Relaxed structures from a DFT study of the reaction P(SiH3)3(g) + Cl* → P(SiH3)2* + SiH3Cl(g) (exchange with a surface group; the two bonds swap partners) at a surface Ge atom on Cl-covered Ge(110)

They can include metastable forms and reference structures, such as a clean host or a free molecule. Learned potentials proposed many of the starting structures, and made any amorphous part.

A slab (Cl12Ge60H21PSi3), relaxed in r2SCAN+rVV10 with the first 24 atoms held:
97
Lattice="12.0007 0 0 0 11.3144 0 0 0 30" pbc="T T F"
H 0 0.889 6
H 4 0.889 6
H 8.001 0.889 6
H 2 3.354 6
H 6 3.354 6
H 10.001 3.354 6
H 0 6.546 6
H 4 6.546 6
H 8.001 6.546 6
H 2 9.011 6
H 6 9.011 6
H 10.001 9.011 6
Ge 0 0 7.257
Ge 4 0 7.257
Ge 8.001 0 7.257
Ge 2 4.243 7.257
Ge 6 4.243 7.257
Ge 10.001 4.243 7.257
Ge 0 5.657 7.257
Ge 4 5.657 7.257
Ge 8.001 5.657 7.257
Ge 2 9.9 7.257
Ge 6 9.9 7.257
Ge 10.001 9.9 7.257
Ge 2 2.821 9.218
Ge 6 2.82 9.216
Ge 10 2.821 9.221
Ge 2 8.478 9.22
Ge 6.001 8.478 9.221
Ge 10.001 8.478 9.219
Ge 0 1.41 9.254
Ge 4 1.41 9.252
Ge 8 1.41 9.253
Ge 0 7.067 9.252
Ge 4 7.068 9.253
Ge 8.001 7.068 9.253
Ge 2 4.245 11.187
Ge 6.001 4.246 11.184
Ge 10 4.243 11.193
Ge 2 9.901 11.192
Ge 6 9.901 11.193
Ge 10.001 9.905 11.188
Ge -0.001 5.652 11.261
Ge 4 5.653 11.263
Ge 8.001 5.652 11.263
Ge 0 11.31 11.265
Ge 4 11.309 11.26
Ge 8 11.31 11.264
Ge 1.999 2.805 13.138
Ge 6.001 2.806 13.132
Ge 2.002 8.464 13.147
Ge 5.999 8.464 13.149
Ge 10.001 8.469 13.141
Ge 10 2.806 13.15
Ge 0 1.423 13.278
Ge 4.001 1.425 13.268
Ge 8 1.423 13.277
Ge 4 7.078 13.278
Ge 8.003 7.087 13.27
Ge 11.999 7.087 13.267
Ge 1.993 4.249 15.062
Ge 6.011 4.248 15.057
Ge 10.002 4.251 15.078
Ge 2.004 9.905 15.078
Ge 5.997 9.905 15.08
Ge 10 9.906 15.074
Ge -0.001 5.588 15.222
Ge 4.003 5.568 15.232
Ge 8.003 5.588 15.226
Ge 0.001 11.235 15.24
Ge 4.001 11.244 15.227
Ge 7.999 11.237 15.238
Cl 1.96 3.009 16.808
Cl 6.044 3.003 16.795
Cl 10.007 3.022 16.834
Cl 2.024 8.675 16.832
Cl 5.978 8.676 16.835
Cl 9.992 8.663 16.82
Cl 4 0.502 17.299
Cl 8.011 0.453 17.324
Cl 11.997 0.455 17.325
Cl 0.011 6.131 17.304
Cl 4 6.099 17.321
Cl 7.979 6.12 17.312
P 4.094 3.182 19.806
H 1.523 4.807 19.865
H 6.561 4.958 20.146
H 1.194 2.473 20.424
H 4.473 6.16 20.375
Si 2.065 3.659 20.631
Si 5.195 4.911 20.724
H 4.052 0.343 20.925
H 6.171 1.469 21.23
Si 4.696 1.625 21.304
H 2.078 4.002 22.078
H 5.3 4.816 22.203
H 4.317 1.965 22.699

A slab (Cl12Ge60H21PSi3), relaxed in r2SCAN+rVV10 with the first 24 atoms held:
97
Lattice="12.0007 0 0 0 11.3144 0 0 0 30" pbc="T T F"
H 0 0.889 6
H 4 0.889 6
H 8.001 0.889 6
H 2 3.354 6
H 6 3.354 6
H 10.001 3.354 6
H 0 6.546 6
H 4 6.546 6
H 8.001 6.546 6
H 2 9.011 6
H 6 9.011 6
H 10.001 9.011 6
Ge 0 0 7.257
Ge 4 0 7.257
Ge 8.001 0 7.257
Ge 2 4.243 7.257
Ge 6 4.243 7.257
Ge 10.001 4.243 7.257
Ge 0 5.657 7.257
Ge 4 5.657 7.257
Ge 8.001 5.657 7.257
Ge 2 9.9 7.257
Ge 6 9.9 7.257
Ge 10.001 9.9 7.257
Ge -0.001 1.422 9.218
Ge 4 1.421 9.221
Ge 8 1.421 9.221
Ge -0.001 7.078 9.222
Ge 4 7.079 9.219
Ge 8 7.079 9.22
Ge 1.999 2.832 9.252
Ge 6 2.831 9.252
Ge 9.999 2.832 9.252
Ge 1.999 8.488 9.25
Ge 6 8.489 9.251
Ge 10 8.488 9.251
Ge 3.999 5.654 11.188
Ge 7.999 5.656 11.19
Ge 11.999 5.654 11.195
Ge 3.999 11.312 11.193
Ge 8 11.311 11.193
Ge 11.998 11.311 11.187
Ge 1.999 4.247 11.262
Ge 6 4.248 11.26
Ge 9.997 4.248 11.261
Ge 1.998 9.905 11.257
Ge 6 9.905 11.261
Ge 10 9.903 11.26
Ge 4.001 1.436 13.149
Ge 11.997 1.439 13.137
Ge 3.997 7.093 13.14
Ge 8 7.093 13.146
Ge 7.999 1.432 13.15
Ge -0.001 7.09 13.153
Ge 1.999 2.814 13.269
Ge 6.001 2.817 13.268
Ge 9.997 2.818 13.27
Ge 1.997 8.475 13.264
Ge 5.998 8.472 13.267
Ge 10 8.473 13.27
Ge 0.002 5.646 15.085
Ge 3.999 5.647 15.065
Ge 8.002 5.649 15.075
Ge 3.994 11.306 15.075
Ge 7.99 11.302 15.08
Ge 11.993 11.313 15.063
Ge 2.002 4.312 15.227
Ge 6.001 4.318 15.223
Ge 10.001 4.315 15.23
Ge 1.989 9.978 15.212
Ge 5.99 9.967 15.225
Ge 9.996 9.977 15.224
Cl 0.005 1.225 16.82
Cl 4.002 1.193 16.849
Cl 7.988 1.203 16.845
Cl 3.983 6.864 16.829
Cl 8.002 6.87 16.836
Cl 0.006 6.856 16.852
Cl 2.021 3.767 17.309
Cl 5.991 3.767 17.304
Cl 9.989 3.761 17.309
Cl 2.007 9.412 17.282
Cl 5.988 9.408 17.304
Cl 10.011 9.42 17.302
H 6.189 6.572 19.381
H 4.277 5.167 19.896
P 3.699 8.153 20.178
Si 5.052 6.363 20.31
H 6.259 9.812 20.373
Si 5.056 9.607 21.219
H 4.336 10.895 21.372
H 1.493 6.544 21.535
H 5.581 6.147 21.682
Si 2.4 7.647 21.937
H 1.592 8.843 22.28
H 5.488 9.133 22.559
H 3.173 7.226 23.133

A slab (Cl11Ge60H18PSi2), relaxed in r2SCAN+rVV10 with the first 24 atoms held:
92
Lattice="12.0007 0 0 0 11.3144 0 0 0 30" pbc="T T F"
H 0 0.889 6
H 4 0.889 6
H 8.001 0.889 6
H 2 3.354 6
H 6 3.354 6
H 10.001 3.354 6
H 0 6.546 6
H 4 6.546 6
H 8.001 6.546 6
H 2 9.011 6
H 6 9.011 6
H 10.001 9.011 6
Ge 0 0 7.257
Ge 4 0 7.257
Ge 8.001 0 7.257
Ge 2 4.243 7.257
Ge 6 4.243 7.257
Ge 10.001 4.243 7.257
Ge 0 5.657 7.257
Ge 4 5.657 7.257
Ge 8.001 5.657 7.257
Ge 2 9.9 7.257
Ge 6 9.9 7.257
Ge 10.001 9.9 7.257
Ge 3.999 1.41 9.246
Ge 2.004 2.827 9.229
Ge 5.998 2.816 9.201
Ge 10.001 2.811 9.217
Ge 8.004 7.075 9.247
Ge 11.999 7.072 9.244
Ge 2.003 8.473 9.209
Ge 5.996 8.475 9.221
Ge 10.002 8.488 9.222
Ge 0.009 1.407 9.261
Ge 7.995 1.404 9.258
Ge 3.998 7.061 9.279
Ge 5.996 4.266 11.138
Ge 10.002 4.242 11.179
Ge 2.007 4.253 11.206
Ge 0 5.65 11.242
Ge 8.003 5.655 11.249
Ge 2.015 9.878 11.184
Ge 5.985 9.88 11.204
Ge 9.999 9.925 11.189
Ge 3.998 11.306 11.249
Ge 4.003 5.666 11.33
Ge 0.021 11.306 11.281
Ge 7.978 11.308 11.28
Ge 10.001 2.783 13.117
Ge 5.976 2.856 13.083
Ge 2.041 8.412 13.123
Ge 10 8.466 13.12
Ge 3.999 1.451 13.234
Ge 2.008 2.841 13.182
Ge 11.999 7.091 13.232
Ge 5.975 8.442 13.171
Ge 0.018 1.427 13.3
Ge 7.974 1.455 13.277
Ge 8 7.092 13.254
Ge 4.015 6.991 13.459
Ge 9.977 4.221 15.034
Ge 5.931 4.284 15.022
Ge 2.039 9.902 15
Ge 10.004 9.902 15.047
Ge 2.009 4.276 15.143
Ge 11.971 5.567 15.148
Ge 6.027 9.939 15.06
Ge 7.975 5.561 15.177
Ge 0.02 11.202 15.242
Ge 4.019 11.264 15.173
Ge 8.028 11.265 15.236
Ge 3.978 5.605 15.643
Cl 6.271 2.715 16.48
Cl 2.152 8.591 16.711
Cl 10.024 2.98 16.785
Cl 5.962 8.713 16.82
Cl 9.934 8.674 16.801
Cl 1.766 3.012 16.869
Cl 3.929 0.531 17.248
Cl 11.891 6.166 17.219
Cl 0.005 0.355 17.346
Cl 7.982 6.109 17.265
Cl 8.1 0.362 17.359
P 4.347 6.164 17.923
H 4.243 3.035 18.653
H 6.432 4.102 18.983
Si 4.967 4.266 19.025
H 1.637 7.437 18.985
Si 2.537 6.313 19.291
H 1.784 5.048 19.462
H 4.582 4.638 20.411
H 3.26 6.638 20.545
